Relaxed structures: Ta6Co7

In Ta6Co7, one Co atom in 28 (6-fold site) was replaced by Ni or Zn. All runs used one cell of 52 atoms, in which the atoms and the lattice relaxed.

Ta6Co7 (R-3m), relaxed in r2SCAN:
{"group": "R-3m", "cell": {"a": 4.825, "c": 25.938}, "sites": [["Co", "3a", 0, 0, 0], ["Co", "18h", 0.0041, 0.502, 0.5907], ["Ta", "6c", 0, 0, 0.1641], ["Ta", "6c", 0, 0, 0.3423], ["Ta", "6c", 0, 0, 0.4486]]}

Ta6Co7 (R-3m), relaxed in r2SCAN+rVV10:
{"group": "R-3m", "cell": {"a": 4.811, "c": 25.866}, "sites": [["Co", "3a", 0, 0, 0], ["Co", "18h", 0.0039, 0.502, 0.5907], ["Ta", "6c", 0, 0, 0.1642], ["Ta", "6c", 0, 0, 0.3425], ["Ta", "6c", 0, 0, 0.4487]]}

Ta6Co7 (R-3m), relaxed in HSE06:
{"group": "R-3m", "cell": {"a": 4.828, "c": 25.919}, "sites": [["Co", "3a", 0, 0, 0], ["Co", "18h", 0.0067, 0.5034, 0.59], ["Ta", "6c", 0, 0, 0.163], ["Ta", "6c", 0, 0, 0.3385], ["Ta", "6c", 0, 0, 0.4477]]}

Ni substituting for Co (6-fold site) in Ta6Co7 (R-3m), 1 in 28, relaxed in r2SCAN:
{"group": "R-3m", "cell": {"a": 9.659, "c": 25.908}, "sites": [["Co", "9e", 0, 0.5, 0], ["Co", "18h", 0.0823, 0.1646, 0.0763], ["Co", "18h", 0.0844, 0.1687, 0.2573], ["Co", "36i", 0.0022, 0.2512, 0.4094], ["Ni", "3a", 0, 0, 0], ["Ta", "6c", 0, 0, 0.1642], ["Ta", "6c", 0, 0, 0.3425], ["Ta", "6c", 0, 0, 0.4487], ["Ta", "18h", 0.0001, 0.5, 0.8357], ["Ta", "18h", 0.0002, 0.5001, 0.4485], ["Ta", "18h", 0.0011, 0.5005, 0.3419]]}

Ni substituting for Co (6-fold site) in Ta6Co7 (R-3m), 1 in 28, relaxed in PBEsol:
{"group": "R-3m", "cell": {"a": 9.616, "c": 25.801}, "sites": [["Co", "9e", 0, 0.5, 0], ["Co", "18h", 0.0826, 0.1652, 0.0763], ["Co", "18h", 0.084, 0.1681, 0.2574], ["Co", "36i", 0.0016, 0.2509, 0.4093], ["Ni", "3a", 0, 0, 0], ["Ta", "6c", 0, 0, 0.1644], ["Ta", "6c", 0, 0, 0.3434], ["Ta", "6c", 0, 0, 0.4489], ["Ta", "18h", 0, 0.5, 0.8355], ["Ta", "18h", 0.0002, 0.5001, 0.4488], ["Ta", "18h", 0.001, 0.5005, 0.3428]]}

Ni substituting for Co (6-fold site) in Ta6Co7 (R-3m), 1 in 28, relaxed in r2SCAN+rVV10:
{"group": "R-3m", "cell": {"a": 9.631, "c": 25.83}, "sites": [["Co", "9e", 0, 0.5, 0], ["Co", "18h", 0.0823, 0.1647, 0.0763], ["Co", "18h", 0.0843, 0.1686, 0.2574], ["Co", "36i", 0.0021, 0.2511, 0.4093], ["Ni", "3a", 0, 0, 0], ["Ta", "6c", 0, 0, 0.1642], ["Ta", "6c", 0, 0, 0.3428], ["Ta", "6c", 0, 0, 0.4487], ["Ta", "18h", 0.0001, 0.5, 0.8356], ["Ta", "18h", 0.0002, 0.5001, 0.4486], ["Ta", "18h", 0.001, 0.5005, 0.3422]]}

Ni substituting for Co (6-fold site) in Ta6Co7 (R-3m), 1 in 28, relaxed in HSE06:
{"group": "R-3m", "cell": {"a": 9.671, "c": 25.87}, "sites": [["Co", "9e", 0, 0.5, 0], ["Co", "18h", 0.0815, 0.1631, 0.0771], ["Co", "18h", 0.085, 0.1701, 0.2565], ["Co", "36i", 0.0035, 0.2519, 0.4101], ["Ni", "3a", 0, 0, 0], ["Ta", "6c", 0, 0, 0.1631], ["Ta", "6c", 0, 0, 0.3387], ["Ta", "6c", 0, 0, 0.4477], ["Ta", "18h", 0.0001, 0.5, 0.8366], ["Ta", "18h", 0.0005, 0.5002, 0.4476], ["Ta", "18h", 0.0019, 0.501, 0.3381]]}

Zn substituting for Co (6-fold site) in Ta6Co7 (R-3m), 1 in 28, relaxed in r2SCAN:
{"group": "R-3m", "cell": {"a": 9.684, "c": 25.854}, "sites": [["Co", "9e", 0, 0.5, 0], ["Co", "18h", 0.0831, 0.1661, 0.0777], ["Co", "18h", 0.0842, 0.1684, 0.2574], ["Co", "36i", 0.0022, 0.2514, 0.4091], ["Ta", "6c", 0, 0, 0.1653], ["Ta", "6c", 0, 0, 0.3438], ["Ta", "6c", 0, 0, 0.4492], ["Ta", "18h", 0.0002, 0.5001, 0.4486], ["Ta", "18h", 0.0005, 0.5003, 0.8351], ["Ta", "18h", 0.0053, 0.5026, 0.342], ["Zn", "3a", 0, 0, 0]]}

Zn substituting for Co (6-fold site) in Ta6Co7 (R-3m), 1 in 28, relaxed in PBEsol:
{"group": "R-3m", "cell": {"a": 9.638, "c": 25.761}, "sites": [["Co", "9e", 0, 0.5, 0], ["Co", "18h", 0.0833, 0.1666, 0.0777], ["Co", "18h", 0.0839, 0.1678, 0.2575], ["Co", "36i", 0.0016, 0.2511, 0.4091], ["Ta", "6c", 0, 0, 0.1656], ["Ta", "6c", 0, 0, 0.3446], ["Ta", "6c", 0, 0, 0.4494], ["Ta", "18h", 0.0002, 0.5001, 0.4488], ["Ta", "18h", 0.0005, 0.5002, 0.8349], ["Ta", "18h", 0.0053, 0.5027, 0.3429], ["Zn", "3a", 0, 0, 0]]}

Zn substituting for Co (6-fold site) in Ta6Co7 (R-3m), 1 in 28, relaxed in r2SCAN+rVV10:
{"group": "R-3m", "cell": {"a": 9.655, "c": 25.784}, "sites": [["Co", "9e", 0, 0.5, 0], ["Co", "18h", 0.0831, 0.1662, 0.0776], ["Co", "18h", 0.0842, 0.1683, 0.2574], ["Co", "36i", 0.0021, 0.2514, 0.4091], ["Ta", "6c", 0, 0, 0.1653], ["Ta", "6c", 0, 0, 0.344], ["Ta", "6c", 0, 0, 0.4492], ["Ta", "18h", 0.0002, 0.5001, 0.4487], ["Ta", "18h", 0.0005, 0.5003, 0.8351], ["Ta", "18h", 0.0052, 0.5026, 0.3423], ["Zn", "3a", 0, 0, 0]]}

Zn substituting for Co (6-fold site) in Ta6Co7 (R-3m), 1 in 28, relaxed in HSE06:
{"group": "R-3m", "cell": {"a": 9.704, "c": 25.784}, "sites": [["Co", "9e", 0, 0.5, 0], ["Co", "18h", 0.0826, 0.1652, 0.0782], ["Co", "18h", 0.085, 0.17, 0.2565], ["Co", "36i", 0.0037, 0.2527, 0.4102], ["Ta", "6c", 0, 0, 0.1637], ["Ta", "6c", 0, 0, 0.3392], ["Ta", "6c", 0, 0, 0.4479], ["Ta", "18h", 0.0004, 0.5002, 0.4476], ["Ta", "18h", 0.0006, 0.5003, 0.8362], ["Ta", "18h", 0.0058, 0.5029, 0.3377], ["Zn", "3a", 0, 0, 0]]}
